Relaxed structures from a DFT study of CHF3 adsorbed on Ru(0001), with a full layer of H in fcc hollows

They can include metastable forms and reference structures, such as a clean host or a free molecule. Learned potentials proposed many of the starting structures, and made any amorphous part.

A slab (CF3H17Ru64), relaxed in r2SCAN+rVV10 with the first 32 atoms held:
85
Lattice="10.788 0 0 -5.394 9.3427 0 0 0 24" pbc="T T F"
Ru 0 1.557 5
Ru 2.697 1.557 5
Ru 5.394 1.557 5
Ru 8.091 1.557 5
Ru -1.349 3.893 5
Ru 1.349 3.893 5
Ru 4.045 3.893 5
Ru 6.743 3.893 5
Ru -2.697 6.229 5
Ru 0 6.229 5
Ru 2.697 6.229 5
Ru 5.394 6.229 5
Ru -4.045 8.564 5
Ru -1.349 8.564 5
Ru 1.349 8.564 5
Ru 4.045 8.564 5
Ru 1.349 0.779 7.126
Ru 4.045 0.779 7.126
Ru 6.743 0.779 7.126
Ru 9.44 0.779 7.126
Ru 0 3.114 7.126
Ru 2.697 3.114 7.126
Ru 5.394 3.114 7.126
Ru 8.091 3.114 7.126
Ru -1.349 5.45 7.126
Ru 1.349 5.45 7.126
Ru 4.045 5.45 7.126
Ru 6.743 5.45 7.126
Ru -2.697 7.786 7.126
Ru 0 7.786 7.126
Ru 2.697 7.786 7.126
Ru 5.394 7.786 7.126
Ru 0.005 1.554 9.232
Ru 2.703 1.554 9.233
Ru 5.399 1.554 9.233
Ru 8.096 1.555 9.232
Ru -1.344 3.89 9.23
Ru 1.354 3.891 9.232
Ru 4.051 3.89 9.232
Ru 6.748 3.89 9.233
Ru -2.692 6.226 9.233
Ru 0.005 6.226 9.232
Ru 2.702 6.226 9.233
Ru 5.4 6.226 9.231
Ru -4.04 8.561 9.232
Ru -1.343 8.562 9.233
Ru 1.354 8.562 9.233
Ru 4.05 8.562 9.233
Ru 1.357 0.77 11.334
Ru 4.053 0.775 11.339
Ru 6.75 0.774 11.337
Ru 9.447 0.773 11.338
Ru 0.006 3.111 11.336
Ru 2.709 3.111 11.334
Ru 5.4 3.11 11.338
Ru 8.098 3.11 11.337
Ru -1.341 5.446 11.337
Ru 1.357 5.446 11.338
Ru 4.053 5.445 11.337
Ru 6.75 5.446 11.338
Ru -2.69 7.783 11.338
Ru 0.008 7.781 11.337
Ru 2.704 7.782 11.337
Ru 5.403 7.782 11.337
H 1.353 2.334 12.35
H -1.332 2.33 12.375
H 4.057 2.327 12.375
H 6.754 2.331 12.372
H -2.688 4.666 12.373
H 0.013 4.66 12.375
H 2.708 4.672 12.372
H 5.403 4.666 12.374
H -4.035 7.002 12.374
H -1.339 7 12.372
H 1.359 7 12.374
H 4.056 7.001 12.372
H -5.389 9.333 12.372
H -2.683 9.337 12.375
H 0.011 9.337 12.373
H 2.708 9.338 12.374
H 0.344 2.934 14.584
F 1.241 1.177 14.938
F 2.312 3.066 14.942
C 1.13 2.488 15.198
F 0.861 2.637 16.498

A slab (CF3H17Ru64), relaxed in r2SCAN+rVV10 with the first 32 atoms held:
85
Lattice="10.788 0 0 -5.394 9.3427 0 0 0 24" pbc="T T F"
Ru 0 1.557 5
Ru 2.697 1.557 5
Ru 5.394 1.557 5
Ru 8.091 1.557 5
Ru -1.349 3.893 5
Ru 1.349 3.893 5
Ru 4.045 3.893 5
Ru 6.743 3.893 5
Ru -2.697 6.229 5
Ru 0 6.229 5
Ru 2.697 6.229 5
Ru 5.394 6.229 5
Ru -4.045 8.564 5
Ru -1.349 8.564 5
Ru 1.349 8.564 5
Ru 4.045 8.564 5
Ru 1.349 0.779 7.126
Ru 4.045 0.779 7.126
Ru 6.743 0.779 7.126
Ru 9.44 0.779 7.126
Ru 0 3.114 7.126
Ru 2.697 3.114 7.126
Ru 5.394 3.114 7.126
Ru 8.091 3.114 7.126
Ru -1.349 5.45 7.126
Ru 1.349 5.45 7.126
Ru 4.045 5.45 7.126
Ru 6.743 5.45 7.126
Ru -2.697 7.786 7.126
Ru 0 7.786 7.126
Ru 2.697 7.786 7.126
Ru 5.394 7.786 7.126
Ru 0.005 1.554 9.233
Ru 2.702 1.554 9.232
Ru 5.399 1.555 9.233
Ru 8.096 1.554 9.233
Ru -1.344 3.89 9.232
Ru 1.353 3.89 9.232
Ru 4.051 3.89 9.233
Ru 6.748 3.89 9.233
Ru -2.692 6.226 9.233
Ru 0.005 6.226 9.23
Ru 2.702 6.226 9.232
Ru 5.399 6.225 9.232
Ru -4.04 8.561 9.232
Ru -1.343 8.562 9.233
Ru 1.353 8.561 9.232
Ru 4.05 8.562 9.233
Ru 1.357 0.774 11.337
Ru 4.053 0.776 11.338
Ru 6.75 0.775 11.337
Ru 9.447 0.775 11.338
Ru 0.008 3.109 11.337
Ru 2.705 3.107 11.335
Ru 5.401 3.11 11.339
Ru 8.098 3.11 11.338
Ru -1.342 5.446 11.337
Ru 1.354 5.447 11.336
Ru 4.057 5.447 11.335
Ru 6.748 5.446 11.338
Ru -2.691 7.781 11.338
Ru 0.007 7.781 11.337
Ru 2.705 7.782 11.338
Ru 5.402 7.78 11.337
H -1.337 2.331 12.374
H 1.354 2.327 12.372
H 4.058 2.329 12.375
H 6.753 2.33 12.374
H -2.686 4.667 12.373
H 0.013 4.666 12.372
H 2.702 4.671 12.351
H 5.404 4.664 12.376
H -4.036 7.001 12.374
H -1.34 7.001 12.373
H 1.361 6.996 12.375
H 4.056 7.006 12.372
H -5.383 9.337 12.372
H -2.687 9.338 12.374
H 0.009 9.336 12.373
H 2.708 9.336 12.374
H 1.52 5.183 14.595
F 2.558 3.504 14.943
F 3.464 5.478 14.986
C 2.332 4.798 15.217
F 2.031 4.907 16.515

A slab (CF3H17Ru64), relaxed in r2SCAN+rVV10 with the first 32 atoms held:
85
Lattice="10.788 0 0 -5.394 9.3427 0 0 0 24" pbc="T T F"
Ru 0 1.557 5
Ru 2.697 1.557 5
Ru 5.394 1.557 5
Ru 8.091 1.557 5
Ru -1.349 3.893 5
Ru 1.349 3.893 5
Ru 4.045 3.893 5
Ru 6.743 3.893 5
Ru -2.697 6.229 5
Ru 0 6.229 5
Ru 2.697 6.229 5
Ru 5.394 6.229 5
Ru -4.045 8.564 5
Ru -1.349 8.564 5
Ru 1.349 8.564 5
Ru 4.045 8.564 5
Ru 1.349 0.779 7.126
Ru 4.045 0.779 7.126
Ru 6.743 0.779 7.126
Ru 9.44 0.779 7.126
Ru 0 3.114 7.126
Ru 2.697 3.114 7.126
Ru 5.394 3.114 7.126
Ru 8.091 3.114 7.126
Ru -1.349 5.45 7.126
Ru 1.349 5.45 7.126
Ru 4.045 5.45 7.126
Ru 6.743 5.45 7.126
Ru -2.697 7.786 7.126
Ru 0 7.786 7.126
Ru 2.697 7.786 7.126
Ru 5.394 7.786 7.126
Ru 0.005 1.554 9.233
Ru 2.702 1.554 9.232
Ru 5.399 1.554 9.233
Ru 8.096 1.554 9.232
Ru -1.343 3.89 9.233
Ru 1.354 3.89 9.232
Ru 4.05 3.89 9.233
Ru 6.747 3.89 9.232
Ru -2.692 6.226 9.232
Ru 0.005 6.226 9.232
Ru 2.702 6.226 9.233
Ru 5.399 6.226 9.233
Ru -4.041 8.562 9.232
Ru -1.343 8.562 9.23
Ru 1.354 8.562 9.233
Ru 4.05 8.562 9.232
Ru 1.355 0.775 11.338
Ru 4.054 0.774 11.337
Ru 6.751 0.775 11.338
Ru 9.447 0.774 11.337
Ru 0.008 3.11 11.337
Ru 2.704 3.11 11.337
Ru 5.402 3.111 11.338
Ru 8.098 3.111 11.337
Ru -1.341 5.445 11.338
Ru 1.356 5.445 11.337
Ru 4.054 5.446 11.338
Ru 6.75 5.442 11.334
Ru -2.688 7.782 11.336
Ru 0.008 7.782 11.337
Ru 2.706 7.781 11.338
Ru 5.398 7.783 11.334
H 0.01 0.001 12.372
H -1.339 2.33 12.372
H 1.359 2.329 12.374
H 4.056 2.329 12.372
H 6.753 2.331 12.374
H -2.682 4.663 12.372
H 0.009 4.666 12.374
H 2.707 4.666 12.373
H 5.401 4.665 12.375
H -4.029 7.006 12.351
H -1.344 7.002 12.375
H 1.358 7.002 12.372
H 4.054 6.998 12.375
H -2.689 9.332 12.375
H 0.012 9.338 12.373
H 2.708 9.337 12.374
H -3.049 7.615 14.607
F 6.851 5.849 14.943
F 5.765 7.729 14.935
C -3.84 7.16 15.208
F -3.593 7.308 16.512

A slab (CF3H17Ru64), relaxed in rev-vdW-DF2 with the first 32 atoms held:
85
Lattice="10.8452 0 0 -5.4226 9.3922 0 0 0 24.1272" pbc="T T F"
Ru 0 1.565 5.027
Ru 2.711 1.565 5.027
Ru 5.423 1.565 5.027
Ru 8.134 1.565 5.027
Ru -1.356 3.914 5.027
Ru 1.356 3.914 5.027
Ru 4.066 3.914 5.027
Ru 6.779 3.914 5.027
Ru -2.711 6.262 5.027
Ru 0 6.262 5.027
Ru 2.711 6.262 5.027
Ru 5.423 6.262 5.027
Ru -4.066 8.609 5.027
Ru -1.356 8.609 5.027
Ru 1.356 8.609 5.027
Ru 4.066 8.609 5.027
Ru 1.356 0.783 7.164
Ru 4.066 0.783 7.164
Ru 6.779 0.783 7.164
Ru 9.49 0.783 7.164
Ru 0 3.131 7.164
Ru 2.711 3.131 7.164
Ru 5.423 3.131 7.164
Ru 8.134 3.131 7.164
Ru -1.356 5.479 7.164
Ru 1.356 5.479 7.164
Ru 4.066 5.479 7.164
Ru 6.779 5.479 7.164
Ru -2.711 7.827 7.164
Ru 0 7.827 7.164
Ru 2.711 7.827 7.164
Ru 5.423 7.827 7.164
Ru 0.005 1.563 9.28
Ru 2.716 1.562 9.28
Ru 5.428 1.562 9.28
Ru 8.139 1.563 9.281
Ru -1.351 3.91 9.281
Ru 1.361 3.911 9.28
Ru 4.072 3.911 9.28
Ru 6.784 3.91 9.281
Ru -2.706 6.259 9.28
Ru 0.005 6.259 9.281
Ru 2.716 6.259 9.281
Ru 5.428 6.259 9.281
Ru -4.062 8.607 9.281
Ru -1.35 8.607 9.281
Ru 1.361 8.607 9.281
Ru 4.072 8.607 9.281
Ru 1.362 0.777 11.393
Ru 4.074 0.777 11.393
Ru 6.785 0.779 11.396
Ru 9.497 0.779 11.396
Ru 0.006 3.127 11.395
Ru 2.718 3.127 11.396
Ru 5.431 3.127 11.395
Ru 8.141 3.127 11.396
Ru -1.349 5.475 11.396
Ru 1.362 5.475 11.396
Ru 4.075 5.475 11.396
Ru 6.786 5.475 11.396
Ru -2.704 7.823 11.396
Ru 0.007 7.823 11.396
Ru 2.718 7.823 11.396
Ru 5.43 7.823 11.396
H -1.344 2.343 12.442
H 1.368 2.348 12.435
H 4.074 2.348 12.435
H 6.785 2.343 12.441
H -2.702 4.691 12.441
H 0.008 4.691 12.441
H 2.721 4.685 12.441
H 5.433 4.691 12.441
H -4.057 7.04 12.441
H -1.347 7.04 12.441
H 1.364 7.038 12.441
H 4.077 7.038 12.441
H -5.415 9.386 12.441
H -2.702 9.383 12.437
H 0.011 9.386 12.441
H 2.721 9.387 12.441
H 2.705 2.712 14.722
F 1.607 1.073 15.152
F 3.798 1.07 15.154
C 2.703 1.83 15.381
F 2.703 2.2 16.677

A slab (CF3H17Ru64), relaxed in vdW-DF2 with the first 32 atoms held:
85
Lattice="11.1785 0 0 -5.5893 9.6809 0 0 0 24.8688" pbc="T T F"
Ru 0 1.613 5.181
Ru 2.795 1.613 5.181
Ru 5.589 1.613 5.181
Ru 8.384 1.613 5.181
Ru -1.398 4.034 5.181
Ru 1.398 4.034 5.181
Ru 4.191 4.034 5.181
Ru 6.987 4.034 5.181
Ru -2.795 6.455 5.181
Ru 0 6.455 5.181
Ru 2.795 6.455 5.181
Ru 5.589 6.455 5.181
Ru -4.191 8.874 5.181
Ru -1.398 8.874 5.181
Ru 1.398 8.874 5.181
Ru 4.191 8.874 5.181
Ru 1.398 0.807 7.384
Ru 4.191 0.807 7.384
Ru 6.987 0.807 7.384
Ru 9.782 0.807 7.384
Ru 0 3.227 7.384
Ru 2.795 3.227 7.384
Ru 5.589 3.227 7.384
Ru 8.384 3.227 7.384
Ru -1.398 5.647 7.384
Ru 1.398 5.647 7.384
Ru 4.191 5.647 7.384
Ru 6.987 5.647 7.384
Ru -2.795 8.068 7.384
Ru 0 8.068 7.384
Ru 2.795 8.068 7.384
Ru 5.589 8.068 7.384
Ru 0.005 1.611 9.566
Ru 2.8 1.611 9.565
Ru 5.595 1.611 9.565
Ru 8.39 1.611 9.566
Ru -1.392 4.031 9.566
Ru 1.403 4.031 9.565
Ru 4.198 4.031 9.564
Ru 6.992 4.03 9.566
Ru -2.789 6.451 9.565
Ru 0.006 6.451 9.566
Ru 2.8 6.451 9.566
Ru 5.595 6.451 9.566
Ru -4.187 8.871 9.567
Ru -1.391 8.871 9.567
Ru 1.403 8.871 9.567
Ru 4.197 8.871 9.567
Ru 1.403 0.802 11.744
Ru 4.2 0.801 11.743
Ru 6.992 0.803 11.747
Ru 9.789 0.803 11.748
Ru 0.006 3.223 11.746
Ru 2.801 3.224 11.747
Ru 5.597 3.224 11.746
Ru 8.391 3.223 11.747
Ru -1.392 5.645 11.747
Ru 1.403 5.644 11.746
Ru 4.199 5.644 11.746
Ru 6.994 5.644 11.746
Ru -2.788 8.064 11.747
Ru 0.006 8.065 11.747
Ru 2.801 8.064 11.747
Ru 5.596 8.065 11.748
H -1.389 2.417 12.77
H 1.409 2.425 12.765
H 4.193 2.424 12.765
H 6.991 2.417 12.77
H -2.788 4.837 12.768
H 0.005 4.838 12.768
H 2.801 4.832 12.771
H 5.597 4.837 12.768
H -4.185 7.258 12.769
H -1.391 7.258 12.769
H 1.403 7.256 12.769
H 4.199 7.256 12.769
H -5.585 9.676 12.77
H -2.788 9.673 12.762
H 0.009 9.676 12.769
H 2.801 9.678 12.768
H 2.981 2.672 15.179
F 3.946 0.92 15.496
F 1.736 1.106 15.493
C 2.903 1.764 15.773
F 2.926 2.052 17.106
